Relaxed structures: P63/mmc RhTe(10-10) on P63mc InN(11-20)

3 cells of RhTe(10-10) on 2 of InN(11-20), with [0001] along [0001]; the film is strained by +2.1% and +0.5% in the plane and −1.4% along its normal. The learned potential PET-MAD placed the film on the substrate, for up to three pairs of terminations. DFT then relaxed up to 6 Å on each side of the interface, with the rest of the substrate held and the rest of the film rigid, and the same atoms of each slab alone.

The interface (52 In, 52 N, 24 Rh and 24 Te atoms), relaxed in r2SCAN+rVV10:
152
Lattice="5.723 0 0 0 12.2644 0 0 0 50.4" pbc="T T F"
N 0.712 1.997 7.518
N 3.573 4.13 7.521
N 0.712 8.13 7.518
N 3.573 10.263 7.521
In 2.737 2.245 7.768
In 5.599 3.882 7.771
In 2.737 8.377 7.768
In 5.599 10.014 7.771
In 0.01 0.993 9.271
N 3.57 1.031 9.316
N 0.709 5.1 9.316
In 2.872 5.137 9.273
In 0.01 7.125 9.271
N 3.57 7.163 9.316
N 0.709 11.232 9.316
In 2.872 11.269 9.273
N 0.695 2.032 11.072
In 2.865 2.053 11.11
In 0.003 4.077 11.11
N 3.556 4.099 11.073
N 0.695 8.164 11.072
In 2.865 8.185 11.11
In 0.003 10.209 11.11
N 3.556 10.231 11.073
In 0.011 1.022 12.851
N 3.566 1.022 12.851
N 0.705 5.11 12.851
In 2.872 5.11 12.851
In 0.011 7.154 12.851
N 3.566 7.154 12.851
N 0.705 11.242 12.851
In 2.872 11.242 12.851
N 0.705 2.044 14.622
In 2.872 2.044 14.622
In 0.011 4.088 14.622
N 3.566 4.088 14.622
N 0.705 8.176 14.622
In 2.872 8.176 14.622
In 0.011 10.22 14.622
N 3.566 10.22 14.622
In 0.011 1.022 16.392
N 3.566 1.022 16.392
N 0.705 5.11 16.392
In 2.872 5.11 16.392
In 0.011 7.154 16.392
N 3.566 7.154 16.392
N 0.705 11.242 16.392
In 2.872 11.242 16.392
N 0.705 2.044 18.162
In 2.872 2.044 18.162
In 0.011 4.088 18.162
N 3.566 4.088 18.162
N 0.705 8.176 18.162
In 2.872 8.176 18.162
In 0.011 10.22 18.162
N 3.566 10.22 18.162
In 0.011 1.022 19.932
N 3.566 1.022 19.932
N 0.705 5.11 19.932
In 2.872 5.11 19.932
In 0.011 7.154 19.932
N 3.566 7.154 19.932
N 0.705 11.242 19.932
In 2.872 11.242 19.932
N 0.705 2.044 21.702
In 2.872 2.044 21.702
In 0.011 4.088 21.702
N 3.566 4.088 21.702
N 0.705 8.176 21.702
In 2.872 8.176 21.702
In 0.011 10.22 21.702
N 3.566 10.22 21.702
In 0.011 1.022 23.473
N 3.566 1.022 23.473
N 0.705 5.11 23.473
In 2.872 5.11 23.473
In 0.011 7.154 23.473
N 3.566 7.154 23.473
N 0.705 11.242 23.473
In 2.872 11.242 23.473
N 0.71 2.062 25.215
In 0 4.095 25.202
N 3.57 4.052 25.197
In 5.697 10.193 25.216
In 2.872 2.017 25.262
N 0.706 8.167 25.261
In 2.875 8.184 25.253
N 3.528 10.236 25.291
In 5.691 0.989 26.898
N 0.746 5.129 26.939
N 3.541 0.939 27.05
In 2.898 5.104 26.961
N 3.619 7.144 27.002
N 0.633 11.242 26.979
In 0.061 7.155 27.055
In 2.772 11.168 27.124
N 0.794 1.951 28.616
In 5.683 3.979 28.574
N 3.628 4.102 28.642
N 0.765 8.44 28.684
In 5.458 10.43 28.711
In 3.018 2.133 28.765
In 3.116 7.964 28.903
N 3.369 10.136 28.945
Te 0.978 0.849 30.445
Te 0.929 8.617 30.719
Te 1.365 4.816 30.754
Rh 2.662 10.586 31.032
Rh 5.508 10.884 31.43
Rh 2.731 6.965 31.469
Rh 2.654 2.574 31.593
Rh 5.526 2.648 31.922
Rh 5.516 6.692 31.947
Te 4.059 0.582 32.615
Te 4.089 4.665 32.73
Te 4.064 8.88 32.667
Te 1.375 10.852 33.724
Te 1.359 2.636 33.972
Te 1.391 6.753 33.978
Rh 2.785 0.573 34.983
Rh 5.642 0.637 34.959
Rh 2.786 4.682 35.035
Rh 5.659 4.68 35.008
Rh 2.798 8.825 34.999
Rh 5.664 8.764 34.983
Te 4.221 2.654 36.111
Te 4.221 6.742 36.111
Te 4.221 10.83 36.111
Te 1.36 0.609 37.289
Te 1.36 4.697 37.289
Te 1.36 8.785 37.289
Rh 2.786 2.649 38.435
Rh 5.651 2.654 38.435
Rh 2.786 6.737 38.435
Rh 5.651 6.742 38.435
Rh 2.786 10.825 38.435
Rh 5.651 10.83 38.435
Te 4.222 0.606 39.473
Te 4.222 4.694 39.473
Te 4.222 8.782 39.473
Te 1.363 2.648 40.773
Te 1.363 6.736 40.773
Te 1.363 10.824 40.773
Rh 2.844 0.597 41.684
Rh 5.602 0.608 41.682
Rh 2.844 4.685 41.684
Rh 5.602 4.696 41.682
Rh 2.844 8.773 41.684
Rh 5.602 8.784 41.682
Te 4.223 2.648 42.885
Te 4.223 6.736 42.885
Te 4.223 10.825 42.885

The strained slab of P63/mmc RhTe(10-10) alone (24 Rh and 24 Te atoms), relaxed in r2SCAN+rVV10:
48
Lattice="5.723 0 0 0 12.2644 0 0 0 25.6" pbc="T T F"
Te 1.343 0.621 6.674
Te 1.343 4.709 6.674
Te 1.343 8.797 6.674
Rh 2.74 2.667 7.855
Rh 5.669 2.663 7.855
Rh 2.74 6.755 7.855
Rh 5.669 6.751 7.855
Rh 2.74 10.843 7.855
Rh 5.669 10.839 7.855
Te 4.204 0.621 8.762
Te 4.204 4.709 8.762
Te 4.204 8.797 8.762
Te 1.343 2.665 10.038
Te 1.343 6.753 10.038
Te 1.343 10.842 10.038
Rh 2.773 0.621 11.099
Rh 5.635 0.622 11.1
Rh 2.773 4.71 11.099
Rh 5.635 4.71 11.1
Rh 2.773 8.798 11.099
Rh 5.635 8.798 11.1
Te 4.204 2.666 12.212
Te 4.204 6.754 12.212
Te 4.204 10.842 12.212
Te 1.344 0.621 13.39
Te 1.344 4.709 13.39
Te 1.344 8.797 13.39
Rh 2.77 2.661 14.536
Rh 5.635 2.666 14.535
Rh 2.77 6.749 14.536
Rh 5.635 6.754 14.535
Rh 2.77 10.837 14.536
Rh 5.635 10.842 14.535
Te 4.205 0.618 15.574
Te 4.205 4.706 15.574
Te 4.205 8.794 15.574
Te 1.346 2.66 16.874
Te 1.346 6.748 16.874
Te 1.346 10.836 16.874
Rh 2.827 0.609 17.785
Rh 5.585 0.62 17.783
Rh 2.827 4.697 17.785
Rh 5.585 4.708 17.783
Rh 2.827 8.785 17.785
Rh 5.585 8.796 17.783
Te 4.207 2.66 18.985
Te 4.207 6.748 18.985
Te 4.207 10.836 18.985
